Relaxed point defects in LuYO4 (Cm)

Each is one defect in a periodic cell, named by the atoms that it adds and removes. Nearby atoms may have rearranged, and its site needn't be the most stable one. Unless it was free, the lattice is the bulk crystal's, which may come from another functional.

Y in place of one O atom (Lu11O43Y12, charge +3), loosely relaxed in r2SCAN:
66
Lattice="-0.6314 -7.2992 6.0705 -7.4013 0 6.0824 -2.7535 -9.1239 -6.0645" pbc="T T T"
O -2.638 -9.041 -3.821
Y -3.99 -7.33 -3.301
Y -3.844 -10.888 -3.198
O -4.59 -9.108 -1.909
O -1.384 -3.622 -1.853
O -5.965 -9.174 -1.379
O -2.268 -7.312 -1.191
Lu -6.687 -11.017 -0.085
Lu -6.682 -7.413 -0.07
Lu -3.469 -12.854 0.049
Lu -3.26 -9.117 -0.011
Lu -3.555 -5.339 0.005
O -7.921 -9.193 0.344
O -4.497 -10.935 0.417
O -4.479 -7.31 0.394
O -4.668 -14.619 0.475
O -1.444 -5.119 0.609
O -1.063 -1.734 0.579
O -6.716 -11.073 2.095
O -6.715 -7.261 2.115
O -6.809 -14.706 2.203
O -3.251 -9.119 2.169
O -3.542 -5.384 2.237
O -3.416 -12.831 2.323
O -6.899 -3.8 2.305
O -3.318 -1.831 2.263
Y -7.815 -9.176 2.519
Y -4.565 -10.91 2.715
Y -4.583 -7.349 2.717
Y -7.918 -12.811 2.769
Y -4.706 -3.636 2.803
Y -8.036 -5.618 2.92
Y -1.345 -5.334 2.906
O -5.63 -9.149 3.612
O -5.379 -12.778 4.124
O -5.401 -1.816 4.07
O -8.719 -14.606 4.155
O -8.427 -10.799 4.15
O -8.336 -7.589 4.231
O -2.033 -7.286 4.167
O -5.456 -5.507 4.191
O -1.938 -3.55 4.177
O -10.07 -14.594 4.748
O -3.302 -3.699 4.728
O -3.38 -10.836 4.799
O -3.374 -7.36 4.805
O -6.69 -1.788 4.783
O -6.676 -12.842 4.851
O -9.737 -10.937 4.887
O -6.753 -5.399 4.904
Y -6.482 -9.086 5.433
Lu -4.074 -5.509 6.044
Lu -10.722 -16.349 6.07
Lu -7.335 -3.537 6.136
Lu -7.785 -11.395 6.238
Lu -3.69 -9.105 6.183
Lu -7.813 -6.824 6.295
O -5.47 -10.741 6.445
O -5.45 -7.49 6.451
O -5.21 -3.683 6.514
O -8.786 -13.085 6.647
O -8.38 -9.132 6.562
O -7.524 -7.14 8.386
O -7.33 -3.596 8.4
Y -8.586 -9.125 8.91
Y -5.295 -7.308 8.854

Y in place of one O atom (Lu11O43Y12, charge +5), loosely relaxed in r2SCAN:
66
Lattice="-0.6314 -7.2992 6.0705 -7.4013 0 6.0824 -2.7535 -9.1239 -6.0645" pbc="T T T"
Y -4.13 -11.203 -3.303
O -4.325 -9.151 -2.018
O -1.396 -3.594 -1.969
O -2.608 -11.239 -1.53
O -2.643 -7.015 -1.491
O -5.683 -9.132 -1.375
Lu -6.83 -7.197 -0.06
Lu -3.374 -12.868 0.02
Lu -6.785 -11.104 -0.049
Lu -3.376 -5.404 0.063
Lu -3.988 -9.104 0.401
O -4.628 -11.083 0.493
O -7.969 -9.156 0.499
O -4.691 -7.152 0.528
O -1.227 -5.469 0.458
O -4.496 -14.769 0.594
O -1.152 -1.676 0.589
O -6.81 -14.625 2.22
O -3.387 -12.802 2.241
O -6.642 -11.101 2.194
O -6.711 -7.182 2.203
O -3.43 -1.837 2.229
O -3.38 -5.379 2.275
O -3.646 -9.089 2.443
Y -7.337 -9.154 2.587
Y -8.042 -12.847 2.696
Y -1.213 -5.506 2.739
Y -4.769 -14.435 2.767
Y -7.984 -5.394 2.75
Y -4.674 -3.608 2.785
Y -4.532 -11.07 2.919
Y -4.593 -7.102 2.889
O -8.666 -11.018 3.916
O -8.672 -7.186 4.015
O -8.699 -14.66 4.087
O -2.014 -7.305 4.065
O -5.316 -1.786 4.133
O -5.363 -12.792 4.215
O -5.635 -9.105 4.165
O -5.373 -5.377 4.178
O -1.943 -3.757 4.179
Y -9.469 -9.119 4.546
O -10.024 -14.622 4.73
O -6.729 -12.751 4.726
O -3.291 -3.732 4.748
O -6.682 -1.854 4.678
O -3.295 -7.302 4.801
O -6.719 -5.424 4.759
O -3.292 -10.886 4.867
O -6.938 -9.102 4.909
Lu -7.437 -3.626 6.04
Lu -7.337 -11.029 6.094
Lu -4.025 -9.08 6.082
Lu -7.335 -7.151 6.099
Lu -3.99 -5.496 6.059
O -8.63 -12.751 6.531
O -5.255 -10.918 6.538
O -9.045 -9.119 6.52
O -5.238 -7.272 6.528
O -5.271 -3.689 6.503
O -7.461 -10.854 8.256
O -7.437 -7.372 8.271
O -7.443 -3.702 8.259
Y -8.731 -9.115 8.835
Y -5.265 -7.33 8.816
Lu -7.997 -7.333 11.903

Y in place of one O atom (Lu11O43Y12, charge -1), loosely relaxed in r2SCAN:
66
Lattice="-0.6314 -7.2992 6.0705 -7.4013 0 6.0824 -2.7535 -9.1239 -6.0645" pbc="T T T"
O -2.599 -9.027 -3.718
Y -3.94 -7.284 -3.185
Y -3.789 -10.916 -3.06
O -4.664 -9.102 -1.938
O -1.377 -3.615 -1.842
O -6.043 -9.179 -1.428
O -2.588 -11.094 -1.06
O -2.617 -7 -1.121
Lu -6.748 -11.015 -0.139
Lu -3.303 -9.123 -0.081
Lu -6.75 -7.44 -0.078
Lu -3.526 -12.791 0.033
Lu -3.643 -5.409 -0.044
O -7.981 -9.21 0.335
O -4.652 -10.897 0.436
O -4.684 -14.644 0.536
O -4.617 -7.4 0.459
O -1.493 -5.016 0.623
O -1.021 -1.722 0.652
O -6.707 -11.057 1.954
O -6.681 -7.247 2.014
O -3.208 -9.138 2.104
O -3.531 -5.428 2.245
O -6.803 -14.638 2.274
O -3.425 -12.791 2.318
O -6.939 -3.835 2.254
O -3.281 -1.862 2.348
Y -7.735 -9.162 2.602
Y -4.588 -10.882 2.684
Y -4.589 -7.363 2.692
Y -4.733 -3.675 2.737
Y -1.304 -5.37 2.836
Y -7.826 -12.688 2.863
Y -7.996 -5.715 2.936
O -5.386 -9.123 3.613
O -5.451 -1.823 3.985
O -8.767 -14.618 4.103
O -5.528 -12.715 4.084
O -1.977 -7.292 4.15
O -7.56 -10.596 4.229
O -7.633 -7.679 4.231
O -5.497 -5.504 4.213
O -1.996 -3.647 4.161
O -10.113 -14.621 4.719
O -3.363 -3.755 4.714
O -3.391 -10.847 4.777
O -3.31 -7.375 4.813
O -6.708 -1.798 4.773
O -6.784 -5.318 4.941
O -6.706 -12.904 4.971
Y -6.438 -9.09 5.359
Lu -10.747 -16.336 6.119
Lu -8.076 -11.324 6.1
Lu -8.166 -6.89 6.065
Lu -4.086 -5.548 6.092
Lu -3.671 -9.149 6.248
Lu -7.333 -3.544 6.184
O -5.36 -10.703 6.533
O -8.462 -9.109 6.544
O -5.209 -7.512 6.51
O -5.211 -3.703 6.537
O -8.871 -13.163 6.642
O -7.539 -7.163 8.247
O -7.268 -3.579 8.443
Y -5.313 -7.291 8.775
Y -8.571 -9.15 8.862

Y in place of one O atom (Lu11O43Y12, charge -3), loosely relaxed in r2SCAN:
66
Lattice="-0.6314 -7.2992 6.0705 -7.4013 0 6.0824 -2.7535 -9.1239 -6.0645" pbc="T T T"
O -2.947 -9.233 -3.96
Y -3.982 -11.052 -3.282
O -1.249 -3.931 -2.095
O -4.689 -9.127 -1.912
O -2.632 -7.381 -1.501
O -2.674 -10.989 -1.279
O -5.954 -9.121 -1.129
Lu -3.436 -5.205 -0.134
Lu -3.305 -12.922 -0.03
Lu -3.451 -9.105 0.014
Lu -6.703 -10.936 0.116
Lu -6.677 -7.272 0.085
O -4.759 -14.697 0.345
O -1.359 -1.884 0.394
O -8.086 -9.062 0.471
O -4.455 -7.104 0.454
O -1.377 -5.544 0.463
O -4.465 -11.104 0.587
O -4.738 -3.576 0.686
O -3.109 -13.296 2.095
O -3.087 -4.979 2.101
O -6.881 -14.572 2.24
O -6.781 -10.728 2.333
O -3.532 -9.16 2.254
O -6.565 -7.59 2.286
O -3.322 -1.707 2.412
Y -4.733 -14.707 2.6
Y -8.323 -9.033 2.747
Y -3.935 -6.861 2.675
Y -7.891 -12.701 2.76
Y -3.74 -11.408 2.785
Y -1.088 -5.463 2.758
Y -4.599 -3.496 2.85
Y -7.373 -5.507 3.08
Y -5.495 -9.199 3.479
O -5.212 -5.4 3.478
O -5.261 -12.904 3.899
O -1.987 -7.149 3.891
O -8.769 -10.932 4.09
O -8.641 -14.502 4.203
O -8.616 -7.266 4.155
O -1.921 -3.644 4.223
O -5.336 -1.753 4.295
O -4.282 -10.555 4.64
O -4.43 -7.69 4.61
O -6.514 -12.728 4.702
O -10.003 -14.609 4.774
O -3.281 -3.611 4.827
O -6.713 -1.856 4.823
O -6.902 -9.121 4.961
O -6.601 -5.547 5.333
Lu -4.481 -5.616 5.78
Lu -0.804 -7.32 5.885
Lu -7.463 -3.744 6.02
Lu -7.458 -10.842 6.165
Lu -4.148 -9.08 6.247
Lu -7.44 -7.338 6.169
O -8.439 -12.79 6.576
O -5.206 -3.532 6.564
O -8.837 -9.112 6.726
O -5.299 -7.35 6.857
O -7.388 -10.764 8.344
O -7.324 -3.637 8.292
O -7.352 -7.34 8.378
Y -8.696 -9.098 8.982
Y -5.246 -7.249 8.991

Y in place of one O atom (Lu11O43Y12, charge +2, atomic moments summing to 0.9 μB), loosely relaxed in r2SCAN:
66
Lattice="-0.6314 -7.2992 6.0705 -7.4013 0 6.0824 -2.7535 -9.1239 -6.0645" pbc="T T T"
O -2.625 -9.031 -3.799
Y -3.846 -10.889 -3.192
Y -3.963 -7.319 -3.246
O -4.612 -9.119 -1.919
O -1.384 -3.626 -1.85
O -5.993 -9.191 -1.406
O -2.529 -7.124 -1.005
Lu -6.685 -11.017 -0.091
Lu -6.721 -7.424 -0.101
Lu -3.257 -9.078 -0.042
Lu -3.591 -5.366 -0.018
Lu -3.45 -12.844 0.056
O -7.937 -9.208 0.342
O -4.501 -10.935 0.407
O -4.574 -7.334 0.426
O -4.654 -14.613 0.493
O -1.486 -5.034 0.629
O -1.062 -1.721 0.589
O -6.676 -7.287 2.046
O -6.696 -11.067 2.09
O -3.238 -9.101 2.147
O -6.796 -14.705 2.224
O -3.552 -5.41 2.247
O -3.386 -12.838 2.324
O -6.898 -3.832 2.331
O -3.314 -1.859 2.266
Y -7.793 -9.182 2.541
Y -4.54 -10.91 2.702
Y -4.59 -7.368 2.718
Y -7.904 -12.803 2.77
Y -4.71 -3.65 2.8
Y -7.998 -5.693 2.946
Y -1.338 -5.342 2.889
O -5.557 -9.187 3.642
O -8.739 -14.623 4.111
O -5.415 -12.753 4.099
O -8.451 -10.827 4.141
O -5.407 -1.818 4.055
O -7.905 -7.67 4.214
O -2.01 -7.291 4.162
O -5.491 -5.527 4.218
O -1.935 -3.563 4.178
O -10.075 -14.602 4.74
O -3.301 -3.709 4.726
O -6.695 -12.834 4.848
O -3.392 -10.853 4.782
O -3.35 -7.366 4.806
O -6.693 -1.784 4.776
O -9.765 -10.934 4.871
O -6.77 -5.352 4.955
Y -6.484 -8.972 5.426
Lu -10.727 -16.346 6.083
Lu -4.065 -5.519 6.061
Lu -7.762 -11.356 6.245
Lu -3.69 -9.138 6.18
Lu -8.004 -6.81 6.204
Lu -7.327 -3.522 6.154
O -5.5 -10.723 6.461
O -5.342 -7.487 6.466
O -5.194 -3.679 6.522
O -8.771 -13.073 6.633
O -8.403 -9.17 6.564
O -7.548 -7.148 8.311
O -7.316 -3.585 8.41
Y -5.313 -7.322 8.808
Y -8.573 -9.137 8.893

Y in place of one O atom (Lu11O43Y12, charge -2, atomic moments summing to 0.9 μB), loosely relaxed in r2SCAN:
66
Lattice="-0.6314 -7.2992 6.0705 -7.4013 0 6.0824 -2.7535 -9.1239 -6.0645" pbc="T T T"
O -2.593 -9.043 -3.728
Y -3.933 -7.271 -3.209
Y -3.771 -10.921 -3.071
O -4.662 -9.104 -1.949
O -1.356 -3.611 -1.838
O -6.044 -9.178 -1.438
O -2.604 -11.113 -1.066
O -2.671 -7.005 -1.132
Lu -3.865 -5.435 -0.184
Lu -6.765 -11.012 -0.138
Lu -3.312 -9.148 -0.085
Lu -6.766 -7.438 -0.064
Lu -3.544 -12.799 0.016
O -8.001 -9.221 0.342
O -4.668 -10.908 0.43
O -4.692 -14.646 0.515
O -4.633 -7.473 0.467
O -1.482 -4.98 0.625
O -1.005 -1.727 0.642
O -6.717 -11.009 1.959
O -6.675 -7.257 2.033
O -3.195 -9.136 2.109
O -3.561 -5.442 2.206
O -6.802 -14.664 2.264
O -3.363 -12.782 2.267
O -6.924 -3.833 2.259
O -3.263 -1.86 2.341
Y -7.754 -9.159 2.611
Y -4.576 -10.893 2.686
Y -4.582 -7.376 2.696
Y -4.705 -3.672 2.722
Y -1.304 -5.358 2.804
Y -7.984 -5.71 2.949
Y -7.691 -12.66 2.997
O -5.369 -9.125 3.67
O -5.376 -12.702 3.785
O -5.449 -1.823 3.974
O -8.747 -14.631 4.101
O -1.962 -7.282 4.135
O -1.999 -3.651 4.131
O -7.661 -7.662 4.242
O -5.505 -5.513 4.21
O -7.588 -10.588 4.252
O -10.106 -14.627 4.697
O -3.36 -3.752 4.703
O -3.379 -10.85 4.765
O -3.295 -7.372 4.801
O -6.701 -1.806 4.771
O -6.773 -5.329 4.98
O -6.779 -12.834 5.314
Y -6.475 -9.075 5.395
Lu -10.745 -16.336 6.114
Lu -8.111 -11.349 6.139
Lu -8.245 -6.873 6.064
Lu -4.097 -5.545 6.089
Lu -3.659 -9.163 6.232
Lu -7.293 -3.548 6.224
O -5.346 -10.65 6.543
O -5.18 -7.519 6.505
O -5.166 -3.696 6.536
O -8.487 -9.094 6.551
O -8.931 -13.193 6.696
O -7.537 -7.158 8.227
O -7.218 -3.57 8.469
Y -5.304 -7.298 8.766
Y -8.561 -9.146 8.86

O in place of one Lu atom (Lu10O45Y11, charge +1, atomic moments summing to 1.8 μB), loosely relaxed in r2SCAN:
66
Lattice="-0.6314 -7.2992 6.0705 -7.4013 0 6.0824 -2.7535 -9.1239 -6.0645" pbc="T T T"
O -2.847 -9.308 -4.032
Y -4.054 -11.07 -3.116
O -4.696 -9.13 -1.988
O -1.278 -3.587 -1.9
O -6.036 -9.141 -1.356
O -2.677 -7.336 -1.369
O -2.666 -10.949 -1.277
Lu -3.395 -9.113 -0.003
Lu -3.386 -5.476 -0.043
Lu -3.397 -12.78 0.096
Lu -6.731 -10.951 0.073
Lu -6.721 -7.308 0.08
O -1.223 -5.497 0.437
O -4.581 -10.943 0.487
O -4.569 -7.289 0.483
O -4.771 -14.316 0.593
O -7.695 -9.126 0.576
O -1.164 -1.726 0.597
O -0.255 -0.581 0.622
O -3.402 -9.131 2.241
O -3.408 -5.451 2.207
O -3.394 -1.866 2.227
O -6.863 -14.614 2.296
O -3.349 -12.739 2.333
O -6.744 -11.008 2.316
O -6.722 -7.253 2.315
Y -4.663 -14.565 2.736
Y -7.918 -9.128 2.718
Y -1.259 -5.529 2.733
Y -4.623 -3.679 2.727
Y -7.996 -12.759 2.791
Y -4.577 -10.945 2.808
Y -4.576 -7.293 2.785
Y -7.964 -5.469 2.81
O -2.06 -7.315 4.012
O -5.352 -12.784 4.121
O -8.759 -10.926 4.104
O -5.335 -9.113 4.13
O -8.743 -7.355 4.066
O -5.339 -5.457 4.136
O -8.776 -14.65 4.249
O -1.96 -3.751 4.171
O -5.348 -1.832 4.207
O -6.652 -1.977 4.64
O -10.063 -14.467 4.668
O -6.678 -9.136 4.75
O -3.328 -3.634 4.707
O -6.688 -12.79 4.763
O -3.229 -10.879 4.844
O -3.256 -7.295 4.781
O -6.665 -5.473 4.799
Lu -7.418 -7.324 6.035
Lu -7.429 -10.961 6.052
Lu -4.08 -9.091 6.059
Lu -4.033 -5.439 6.084
Lu -7.368 -3.692 6.101
O -5.253 -10.944 6.502
O -8.64 -9.125 6.53
O -5.249 -7.316 6.534
O -8.61 -12.795 6.575
O -5.253 -3.63 6.57
O -7.407 -10.927 8.305
O -7.395 -7.309 8.3
O -7.438 -3.684 8.331
Y -8.648 -9.111 8.811
Y -5.236 -7.325 8.816

O in place of one Lu atom (Lu10O45Y11, charge -1), loosely relaxed in r2SCAN:
66
Lattice="-0.6314 -7.2992 6.0705 -7.4013 0 6.0824 -2.7535 -9.1239 -6.0645" pbc="T T T"
O -2.878 -9.83 -5.394
O -2.832 -9.298 -3.996
Y -4.058 -11.064 -3.128
O -4.646 -9.121 -1.989
O -1.322 -3.609 -1.886
O -2.669 -7.329 -1.36
O -2.654 -10.948 -1.283
O -5.982 -9.149 -1.344
Lu -3.362 -12.826 0.037
Lu -6.773 -10.962 0.03
Lu -3.402 -9.125 0.004
Lu -6.744 -7.31 0.015
Lu -3.384 -5.455 -0.007
O -4.6 -10.967 0.459
O -4.567 -7.286 0.472
O -1.229 -5.485 0.456
O -4.751 -14.345 0.582
O -7.71 -9.119 0.571
O -1.194 -1.716 0.596
O -3.419 -9.169 2.227
O -3.409 -5.404 2.218
O -3.386 -1.841 2.226
O -6.822 -14.63 2.294
O -3.329 -12.755 2.309
O -6.741 -11.017 2.301
O -6.706 -7.254 2.296
Y -4.644 -14.573 2.713
Y -7.891 -9.135 2.707
Y -8.013 -12.796 2.817
Y -4.585 -10.967 2.779
Y -4.521 -7.281 2.796
Y -7.951 -5.471 2.798
Y -1.23 -5.514 2.83
Y -4.654 -3.637 2.76
O -2.163 -7.31 3.932
O -8.698 -14.585 4.149
O -5.315 -12.78 4.126
O -8.742 -10.921 4.101
O -5.351 -9.122 4.113
O -8.738 -7.363 4.062
O -5.359 -5.445 4.134
O -5.301 -1.844 4.149
O -1.973 -3.718 4.19
O -6.665 -2.082 4.633
O -10.056 -14.445 4.705
O -3.349 -3.644 4.711
O -6.653 -12.765 4.764
O -3.283 -10.881 4.841
O -6.687 -9.12 4.758
O -3.341 -7.291 4.811
O -6.686 -5.476 4.798
Lu -7.435 -10.945 6.052
Lu -4.097 -9.06 6.063
Lu -7.445 -7.307 6.064
Lu -4.02 -5.458 6.085
Lu -7.358 -3.66 6.08
O -5.273 -10.911 6.512
O -8.648 -9.115 6.541
O -8.584 -12.787 6.566
O -5.288 -7.303 6.566
O -5.248 -3.668 6.589
O -7.431 -10.933 8.28
O -7.426 -7.311 8.311
O -7.443 -3.64 8.313
Y -8.648 -9.105 8.882
Y -5.281 -7.301 8.898

O in place of one Lu atom (Lu10O45Y11, charge -3), loosely relaxed in r2SCAN:
66
Lattice="-0.6314 -7.2992 6.0705 -7.4013 0 6.0824 -2.7535 -9.1239 -6.0645" pbc="T T T"
O -2.747 -9.132 -3.622
Y -3.908 -7.31 -3.37
Y -3.949 -10.926 -3.284
O -4.669 -9.093 -1.948
O -1.301 -3.61 -1.898
O -2.616 -10.943 -1.291
O -6.004 -9.086 -1.295
O -2.619 -7.226 -1.316
Lu -3.344 -12.788 -0.004
Lu -6.768 -10.905 0.002
Lu -3.365 -9.082 -0.04
Lu -6.721 -7.286 0.038
Lu -3.318 -5.369 -0.025
O -4.586 -10.919 0.429
O -4.721 -14.314 0.538
O -4.525 -7.233 0.468
O -1.16 -5.555 0.451
O -1.282 -1.88 0.472
O -7.734 -9.082 0.556
O -1.936 -3.154 0.961
O -3.382 -9.132 2.2
O -3.376 -5.361 2.201
O -6.759 -14.622 2.279
O -3.298 -12.721 2.264
O -6.743 -10.952 2.264
O -6.688 -7.218 2.296
O -3.447 -1.654 2.295
Y -4.597 -10.939 2.707
Y -8.002 -9.094 2.709
Y -4.578 -3.549 2.747
Y -7.898 -12.769 2.811
Y -4.502 -7.244 2.778
Y -7.925 -5.429 2.797
Y -1.186 -5.407 2.789
O -2.145 -7.24 3.893
O -5.296 -12.75 4.119
O -8.679 -10.93 4.149
O -5.327 -9.106 4.096
O -8.679 -7.251 4.129
O -5.306 -5.393 4.11
O -1.93 -3.607 4.136
O -8.664 -14.514 4.184
O -5.33 -1.819 4.15
O -3.341 -10.909 4.617
O -10.039 -14.429 4.704
O -6.671 -9.107 4.724
O -3.302 -3.602 4.689
O -6.676 -1.997 4.72
O -6.622 -12.745 4.788
O -3.323 -7.278 4.785
O -6.634 -5.447 4.775
Lu -7.415 -10.921 6.066
Lu -4.093 -9.091 6.061
Lu -7.385 -7.31 6.067
Lu -3.981 -5.435 6.076
Lu -7.334 -3.674 6.103
O -5.292 -10.89 6.513
O -8.617 -9.095 6.549
O -8.561 -12.751 6.575
O -5.259 -7.257 6.55
O -5.173 -3.639 6.56
O -7.389 -10.894 8.309
O -7.412 -7.274 8.329
O -7.243 -3.627 8.365
Y -8.611 -9.07 8.914
Y -5.275 -7.224 8.915

O in place of one Lu atom (Lu10O45Y11, charge -5), loosely relaxed in r2SCAN:
66
Lattice="-0.6314 -7.2992 6.0705 -7.4013 0 6.0824 -2.7535 -9.1239 -6.0645" pbc="T T T"
O -2.59 -9.092 -3.454
Y -3.95 -10.878 -3.357
Y -3.859 -7.329 -3.372
O -4.687 -9.081 -1.984
O -1.34 -3.593 -1.905
O -2.608 -10.983 -1.315
O -6.013 -9.071 -1.299
O -2.585 -7.216 -1.31
Lu -3.362 -9.12 -0.087
Lu -3.353 -12.81 -0.016
Lu -6.807 -10.918 0.004
Lu -3.335 -5.422 -0.01
Lu -6.741 -7.277 0.054
O -4.621 -10.96 0.372
O -4.539 -7.267 0.442
O -4.702 -14.359 0.528
O -1.202 -5.454 0.496
O -4.637 -3.722 0.485
O -0.937 -1.589 0.523
O -1.943 -2.699 0.643
O -7.639 -9.086 0.685
O -3.289 -9.208 2.071
O -3.287 -12.768 2.234
O -6.759 -11.062 2.247
O -3.353 -5.375 2.221
O -6.744 -14.602 2.295
O -6.682 -7.126 2.286
O -3.455 -1.707 2.397
Y -4.595 -10.931 2.642
Y -4.476 -7.328 2.732
Y -7.947 -12.792 2.805
Y -7.933 -5.411 2.803
Y -1.213 -5.432 2.81
Y -4.558 -3.574 2.754
Y -7.728 -9.097 2.911
O -5.247 -9.122 3.575
O -2.212 -7.286 3.878
O -5.298 -12.771 4.13
O -5.311 -5.4 4.135
O -1.94 -3.605 4.113
O -5.317 -1.836 4.128
O -8.683 -14.549 4.185
O -8.645 -10.979 4.181
O -8.625 -7.208 4.181
O -3.382 -11.059 4.569
O -10.056 -14.487 4.728
O -3.296 -3.635 4.709
O -6.663 -1.955 4.713
O -6.64 -12.761 4.77
O -3.37 -7.297 4.796
O -6.652 -5.419 4.788
O -6.674 -9.102 5.346
Lu -4.531 -9.119 5.692
Lu -7.432 -10.893 6.121
Lu -7.409 -7.299 6.137
Lu -3.983 -5.446 6.089
Lu -7.398 -3.591 6.102
O -8.604 -12.771 6.574
O -8.735 -9.064 6.63
O -5.246 -7.19 6.592
O -5.213 -3.66 6.564
O -7.387 -10.885 8.335
O -7.409 -7.261 8.367
O -7.334 -3.639 8.363
Y -8.636 -9.075 8.891
Y -5.232 -7.259 8.896

O in place of one Lu atom (Lu10O45Y11, charge +2, atomic moments summing to 2.6 μB), relaxed in r2SCAN:
66
Lattice="-0.6314 -7.2992 6.0705 -7.4013 0 6.0824 -2.7535 -9.1239 -6.0645" pbc="T T T"
O -2.863 -9.299 -4.039
Y -4.061 -11.063 -3.108
O -4.718 -9.123 -1.997
O -1.262 -3.583 -1.906
O -6.052 -9.143 -1.354
O -2.679 -7.342 -1.381
O -2.672 -10.947 -1.279
Lu -3.386 -5.495 -0.06
Lu -3.391 -9.111 -0.018
Lu -3.405 -12.77 0.099
Lu -6.708 -10.938 0.092
Lu -6.738 -7.298 0.061
O -1.216 -5.502 0.43
O -4.567 -10.925 0.508
O -4.59 -7.299 0.471
O -4.788 -14.315 0.583
O -7.711 -9.125 0.558
O -1.177 -1.719 0.596
O -0.226 -0.613 0.627
O -3.38 -9.089 2.247
O -3.384 -5.499 2.209
O -6.751 -3.629 2.239
O -3.413 -1.878 2.239
O -6.892 -14.597 2.3
O -3.355 -12.741 2.332
O -6.732 -10.989 2.32
O -6.748 -7.259 2.294
Y -4.684 -14.555 2.726
Y -7.94 -9.13 2.71
Y -4.622 -7.298 2.74
Y -1.244 -5.511 2.707
Y -4.597 -3.719 2.724
Y -7.995 -12.733 2.799
Y -4.565 -10.935 2.823
Y -7.972 -5.467 2.803
O -5.354 -12.776 4.116
O -8.765 -10.915 4.102
O -5.308 -9.09 4.134
O -8.739 -7.352 4.069
O -2.037 -7.327 4.108
O -5.321 -5.486 4.135
O -8.817 -14.66 4.25
O -1.967 -3.75 4.167
O -5.363 -1.807 4.244
O -6.641 -1.964 4.636
O -10.081 -14.509 4.699
O -6.656 -9.133 4.74
O -3.332 -3.62 4.709
O -6.691 -12.788 4.757
O -3.207 -10.878 4.848
O -3.187 -7.299 4.819
O -6.646 -5.479 4.796
Lu -7.423 -10.972 6.041
Lu -7.407 -7.33 6.025
Lu -4.097 -9.122 6.079
Lu -4.059 -5.403 6.099
Lu -7.379 -3.697 6.108
O -5.239 -10.967 6.507
O -8.63 -9.133 6.514
O -5.229 -7.314 6.532
O -8.621 -12.789 6.569
O -5.261 -3.602 6.572
O -7.408 -7.318 8.307
O -7.444 -3.683 8.335
Y -8.631 -9.142 8.763
Y -5.235 -7.316 8.803

O in place of one Lu atom (Lu10O45Y11, charge -2, atomic moments summing to 0.9 μB), loosely relaxed in r2SCAN:
66
Lattice="-0.6314 -7.2992 6.0705 -7.4013 0 6.0824 -2.7535 -9.1239 -6.0645" pbc="T T T"
O -2.76 -9.132 -3.616
Y -3.923 -7.317 -3.36
Y -3.937 -10.932 -3.274
O -4.695 -9.087 -1.941
O -1.301 -3.606 -1.897
O -2.623 -10.943 -1.283
O -6.033 -9.046 -1.303
O -2.633 -7.229 -1.324
Lu -6.79 -10.882 -0.013
Lu -3.352 -9.076 -0.032
Lu -3.336 -5.373 -0.048
Lu -3.383 -12.734 0.05
Lu -6.688 -7.27 0.102
O -4.602 -10.897 0.436
O -1.172 -5.564 0.415
O -4.701 -14.32 0.537
O -4.52 -7.241 0.48
O -1.261 -1.897 0.495
O -7.749 -9.053 0.551
O -1.913 -3.172 0.973
O -3.366 -9.116 2.217
O -3.386 -5.374 2.182
O -6.784 -14.613 2.283
O -3.328 -12.704 2.282
O -6.755 -10.936 2.257
O -6.686 -7.212 2.316
O -3.432 -1.68 2.293
Y -4.606 -10.912 2.721
Y -8.021 -9.09 2.714
Y -1.232 -5.413 2.686
Y -4.582 -3.567 2.736
Y -7.87 -12.74 2.787
Y -4.506 -7.243 2.788
Y -7.944 -5.418 2.804
O -2.076 -7.215 3.932
O -5.335 -12.752 4.11
O -8.691 -10.935 4.147
O -5.324 -9.092 4.106
O -8.692 -7.25 4.126
O -5.289 -5.397 4.118
O -1.896 -3.642 4.128
O -5.328 -1.832 4.122
O -8.735 -14.567 4.274
O -3.34 -10.908 4.622
O -10.044 -14.422 4.657
O -6.674 -9.112 4.719
O -3.261 -3.613 4.687
O -6.661 -1.97 4.74
O -6.655 -12.765 4.791
O -3.268 -7.275 4.768
O -6.622 -5.447 4.771
Lu -7.43 -10.925 6.07
Lu -4.066 -9.107 6.058
Lu -7.372 -7.312 6.053
Lu -3.973 -5.443 6.071
Lu -7.319 -3.677 6.092
O -5.3 -10.891 6.503
O -5.238 -7.273 6.533
O -8.596 -12.769 6.575
O -8.605 -9.091 6.55
O -5.153 -3.636 6.551
O -7.391 -10.902 8.309
O -7.394 -7.252 8.321
O -7.219 -3.672 8.381
Y -8.59 -9.066 8.917
Y -5.249 -7.26 8.864
